Relaxed surfaces of Sr4Mn3O10 (Cmce)

Miller indices refer to the conventional cell with roughly a = 5.5 Å, b = 12.4 Å, c = 12.5 Å. A slab's termination, or an adsorbate's site, needn't be the most stable one. Unless it was free, the lattice is the bulk crystal's, which may come from another functional.

A (010) slab (12 Mn, 40 O and 16 Sr atoms), relaxed in r2SCAN+U:
68
Lattice="5.4769 0 0 0 12.5882 0 0 0 28.416" pbc="T T F"
O 2.738 8.303 7.685
O 0 10.579 7.685
Sr 0 8.053 7.969
Sr 2.738 10.829 7.968
Mn 2.738 8.156 9.484
Mn 0 10.726 9.483
O 1.449 6.751 9.708
O 4.027 6.751 9.708
O 1.369 9.441 9.65
O 4.108 9.441 9.65
O 1.289 12.131 9.709
O 4.188 12.131 9.709
Sr 2.738 1.81 10.732
O 0 1.948 10.669
O 2.738 4.346 10.669
Sr 0 4.483 10.732
Mn 0 0.075 10.996
Mn 2.738 6.219 10.996
Sr 0 8.062 11.509
O 2.738 8.068 11.523
O 0 10.815 11.523
Sr 2.738 10.82 11.509
O 1.265 0.5 12.345
O 4.212 0.5 12.345
O 1.473 5.794 12.345
O 4.003 5.794 12.345
Mn 0 1.909 12.721
Mn 2.738 4.385 12.721
O 1.369 3.147 12.752
O 4.108 3.147 12.752
O 0 7.884 13.92
O 2.738 10.999 13.92
Sr 2.738 7.509 14.065
Sr 0 11.373 14.065
Sr 2.738 1.215 14.351
Sr 0 5.079 14.351
O 0 1.59 14.496
O 2.738 4.704 14.496
Mn 0 8.203 15.695
O 1.369 9.441 15.664
O 4.108 9.441 15.664
Mn 2.738 10.679 15.695
O 1.265 6.794 16.071
O 4.212 6.794 16.071
O 1.474 12.088 16.071
O 4.003 12.088 16.071
Sr 0 1.768 16.907
O 2.738 1.774 16.893
O 0 4.521 16.893
Sr 2.738 4.526 16.907
Mn 0 6.369 17.42
Mn 2.738 12.514 17.42
Sr 2.738 8.105 17.684
O 0 8.243 17.747
O 2.738 10.64 17.747
Sr 0 10.778 17.684
O 1.449 0.457 18.707
O 4.027 0.457 18.707
O 1.289 5.837 18.708
O 4.188 5.837 18.708
O 1.369 3.147 18.766
O 4.108 3.147 18.766
Mn 2.738 1.862 18.933
Mn 0 4.432 18.932
Sr 0 1.76 20.448
Sr 2.738 4.535 20.447
O 2.738 2.009 20.731
O 0 4.285 20.731

A (001) slab (6 Mn, 20 O and 8 Sr atoms), relaxed in r2SCAN+U:
34
Lattice="5.4769 0 0 2.7384 6.2081 0 0 0 27.9882" pbc="T T F"
O 3.713 4.614 8.007
O 5.604 2.889 8.873
Mn 5.167 4.594 8.944
O 2.642 0.389 9.002
Sr 5.474 0.466 9.025
Sr 2.632 2.961 9.587
O 6.811 4.95 10.297
O 4.277 4.816 10.534
Mn 5.556 6.192 10.833
O 4.027 1.376 11.246
O 1.517 1.332 11.362
Sr 5.527 3.245 12.347
Sr 2.798 5.815 12.615
O 5.595 5.767 12.7
Mn 2.81 1.597 12.758
O 2.783 3.4 12.761
O 4.265 1.482 13.914
O 1.527 1.482 14.075
Mn 5.548 1.597 15.23
O 5.522 3.401 15.225
O 2.856 5.768 15.289
Sr 5.536 5.816 15.374
Sr 2.788 3.245 15.641
O 4.256 1.334 16.626
O 1.288 1.377 16.743
Mn 2.818 6.193 17.156
O 7.015 4.817 17.455
O 4.072 4.95 17.692
Sr 5.37 2.961 18.403
O 5.38 0.39 18.987
Sr 2.735 0.467 18.965
Mn 2.428 4.595 19.045
O 2.865 2.889 19.116
O 6.451 4.615 19.982

A (113) slab (24 Mn, 80 O and 32 Sr atoms, net moment 4 μB), relaxed in r2SCAN+U:
136
Lattice="6.7852 0 0 -0.154 19.6076 0 0 0 28.7969" pbc="T T F"
O 3.888 17.716 7.427
O 5.329 0.59 8.166
O 4.12 3.072 8.167
Sr 1.856 4.35 8.168
Mn 5.968 2.436 8.428
O 1.598 12.475 8.447
Mn 4.961 18.528 8.362
O 6.277 4.337 8.699
O 0.916 2.018 8.809
O 3.82 5.792 8.847
O 6.331 17.643 8.789
O 5.021 9.655 9.2
Sr 1.938 17.152 9.211
Sr 3.86 12.186 9.401
Sr 5.822 7.167 9.474
Mn 1.104 13.758 9.5
O 2.884 14.717 9.489
Mn 4.613 4.206 9.572
O 6.154 13.328 9.618
Sr 3.066 1.403 9.729
O 3.978 18.558 9.825
Sr 0.395 10.809 9.943
O 1.347 6.282 10.015
Sr 5.182 15.725 10.136
O 2.855 4.054 10.369
O 5.248 2.68 10.475
Mn 3.048 5.994 10.561
O 2.663 10.239 10.603
O 0.745 15.396 10.687
O 3.671 7.714 10.828
Mn 4.27 9.481 10.831
O 1.777 13.043 11.035
O 5 5.358 11.081
Sr 6.456 0.644 11.155
O 1.817 18.966 11.258
O 5.062 11.192 11.393
Mn 2.508 14.781 11.377
O 3.028 16.568 11.441
O 6.128 8.813 11.511
Sr 0.475 4.328 11.557
Mn 3.691 18.278 11.71
O 4.155 14.202 11.95
O 4.132 0.526 12.049
O 5.345 17.687 12.046
O 1.679 1.971 12.095
O 2.597 5.771 12.386
Sr 6.391 13.311 12.446
Sr 1.672 8.398 12.451
Sr 3.862 3.396 12.646
Mn 2.409 0.381 12.81
Mn 5.717 10.147 12.812
O 0.675 10.938 12.76
O 4.014 9.426 12.911
Sr 0.743 17.093 12.872
Sr 2.996 11.885 13.03
Sr 4.899 7.015 13.128
O 1.803 14.752 13.106
O 6.063 2.558 13.413
O 3.003 18.357 13.476
O 0.686 0.175 13.562
O 0.284 6.079 13.645
Mn 0.94 2.098 13.906
O 1.578 3.795 14.057
Mn 1.958 5.63 14.116
O 5.311 11.499 14.102
Sr 4.03 16.074 14.054
O 2.83 1.402 14.338
O 6.499 9.195 14.256
O 2.65 7.367 14.541
O 6.32 15.16 14.459
Sr 5.12 0.488 14.743
O 3.839 5.063 14.695
Mn 0.406 10.932 14.681
O 0.786 12.766 14.74
Mn 1.425 14.464 14.891
O 2.08 10.482 15.152
O 1.678 16.387 15.235
O 5.993 17.811 15.321
O 3.086 14.004 15.384
O 0.562 1.809 15.691
Sr 4.251 9.546 15.669
Sr 6.154 4.676 15.767
O 5.135 7.135 15.886
Sr 1.467 19.076 15.925
O 1.689 5.623 16.037
Mn 3.432 6.415 15.985
Mn -0.045 16.181 15.987
Sr 5.287 13.165 16.151
Sr 0.693 8.164 16.346
Sr 2.759 3.251 16.351
O 6.552 10.791 16.411
O 0.685 14.591 16.702
O 5.017 16.035 16.748
O 4.995 2.359 16.847
O 3.651 18.482 16.751
Mn 5.305 17.891 17.087
Sr 1.889 12.233 17.24
O 3.022 7.749 17.286
Mn 6.642 1.78 17.42
O 4.087 5.37 17.404
O 5.967 19.601 17.356
O 0.393 17.203 17.539
Sr 2.694 15.917 17.642
O 4.149 11.203 17.716
O 0.587 3.518 17.762
Mn 4.88 7.081 17.966
O 5.479 8.847 17.969
O 1.619 1.165 18.11
O 6.486 6.322 18.194
Mn 6.101 10.568 18.236
O 3.901 13.881 18.322
O 6.295 12.507 18.428
Sr 3.967 0.836 18.661
O 1.018 10.279 18.782
Sr 1.97 5.752 18.854
O 5.018 17.611 18.972
Sr 6.083 15.158 19.067
O 2.996 3.234 19.179
Mn 4.536 12.356 19.225
O 6.266 1.845 19.308
Mn 1.26 2.804 19.297
Sr 3.328 9.394 19.323
Sr 5.289 4.376 19.396
O 4.129 6.906 19.597
Sr 0.273 19.017 19.586
O 5.33 10.769 19.95
O 1.448 14.544 19.987
O 2.665 18.526 20.007
O 2.873 12.224 20.098
O 0.766 4.086 20.35
Mn 3.182 14.126 20.369
Mn 4.035 17.641 20.435
Sr 0.509 12.212 20.628
O 5.029 13.49 20.63
O 3.821 15.972 20.631
O 5.108 18.453 21.37

A (111) slab (18 Mn, 60 O and 24 Sr atoms), relaxed in r2SCAN+U:
102
Lattice="6.7852 0 0 2.2104 13.5489 0 0 0 30.4611" pbc="T T F"
O 2.868 0.854 7.751
Sr 4.834 2.363 8.035
O 7.111 2.096 8.712
O 2.772 3.32 8.902
Mn 1.983 1.587 9.123
Sr 5.875 12.493 9.133
Sr 1.915 9.393 9.182
O 3.895 10.932 9.173
O 6.361 9.603 9.72
O 4.263 8.206 9.827
O 8.19 11.866 9.973
O 3.943 1.319 10.128
Sr 0.813 4.644 10.114
O 3.687 13.539 10.071
O 5.256 3.758 10.22
O 7.77 7.347 10.321
Mn 6.04 7.852 10.476
Mn 4.672 9.895 10.514
Mn 3.481 3.109 10.632
Mn 3.084 11.911 10.616
O 1.796 2.497 11.091
Sr 6.253 1.409 11.203
O 3.086 4.861 11.216
O 5.524 6.304 11.272
O 2.935 10.024 11.316
O 5.038 11.554 11.382
Mn 4.983 4.635 11.899
Sr 3.145 7.254 11.946
O 5.513 8.832 11.938
Sr 7.291 10.896 12.295
O 2.628 12.521 12.321
Sr 2.722 0.47 12.371
O 4.278 2.907 12.363
O 6.637 4.345 12.584
O 7.12 13.466 13.26
Sr 2.049 3.862 13.437
O 0.516 1.416 13.505
O 4.322 5.333 13.5
Sr 6.4 7.049 13.697
Sr 3.805 10.534 13.682
O 1.621 9.008 13.804
Mn 8.775 13.232 13.913
O 1.964 6.338 14.397
O 4.1 7.796 14.485
O 6.021 10.257 14.63
Sr 5.349 2.994 14.659
O 8.352 11.58 14.652
O 3.87 12.988 14.693
O 2.998 1.869 14.842
Mn 3.845 5.984 15.142
Mn 1.259 1.215 15.231
Mn 2.364 7.989 15.231
Mn 7.67 9.994 15.319
O 6.306 0.56 15.619
O 0.859 2.99 15.768
O 3.162 4.398 15.809
O 5.493 5.721 15.831
Sr 6.165 12.984 15.802
O 7.414 8.182 15.976
O 2.765 9.64 16.064
Mn 2.739 2.746 16.548
O 3.108 6.97 16.657
Sr 0.923 5.444 16.779
Sr 5.114 8.929 16.764
O 2.002 1.013 16.956
O 7.192 10.646 16.961
Sr 2.68 12.116 17.024
O 4.394 2.512 17.201
O 4.877 11.633 17.877
Sr 6.582 1.959 18.09
O 2.101 3.457 18.14
O 7.236 13.071 18.098
Sr 4.223 5.082 18.166
O 6.001 7.146 18.523
Sr 1.583 8.724 18.515
Mn 6.531 11.343 18.562
O 6.476 4.424 19.079
O 1.794 5.954 19.145
O 5.99 9.674 19.189
O 8.428 11.117 19.245
Sr 3.05 1.02 19.258
O 2.933 13.482 19.37
Mn 1.645 4.067 19.845
Mn 8.033 12.869 19.829
Mn 6.842 6.083 19.947
Mn 5.474 8.126 19.985
O 3.744 8.631 20.14
O 6.258 12.22 20.241
O 5.36 1.11 20.333
Sr 3.916 11.334 20.347
O 1.042 2.439 20.39
O 3.324 4.112 20.489
O 7.251 7.772 20.635
O 5.153 6.375 20.741
Mn 0.535 0.842 21.338
Sr 5.639 3.485 21.328
O 0.833 5.046 21.288
Sr 2.814 6.585 21.279
O 8.742 12.658 21.559
O 2.193 0.333 21.749
Sr 4.47 0.066 22.426
O 6.436 1.575 22.71
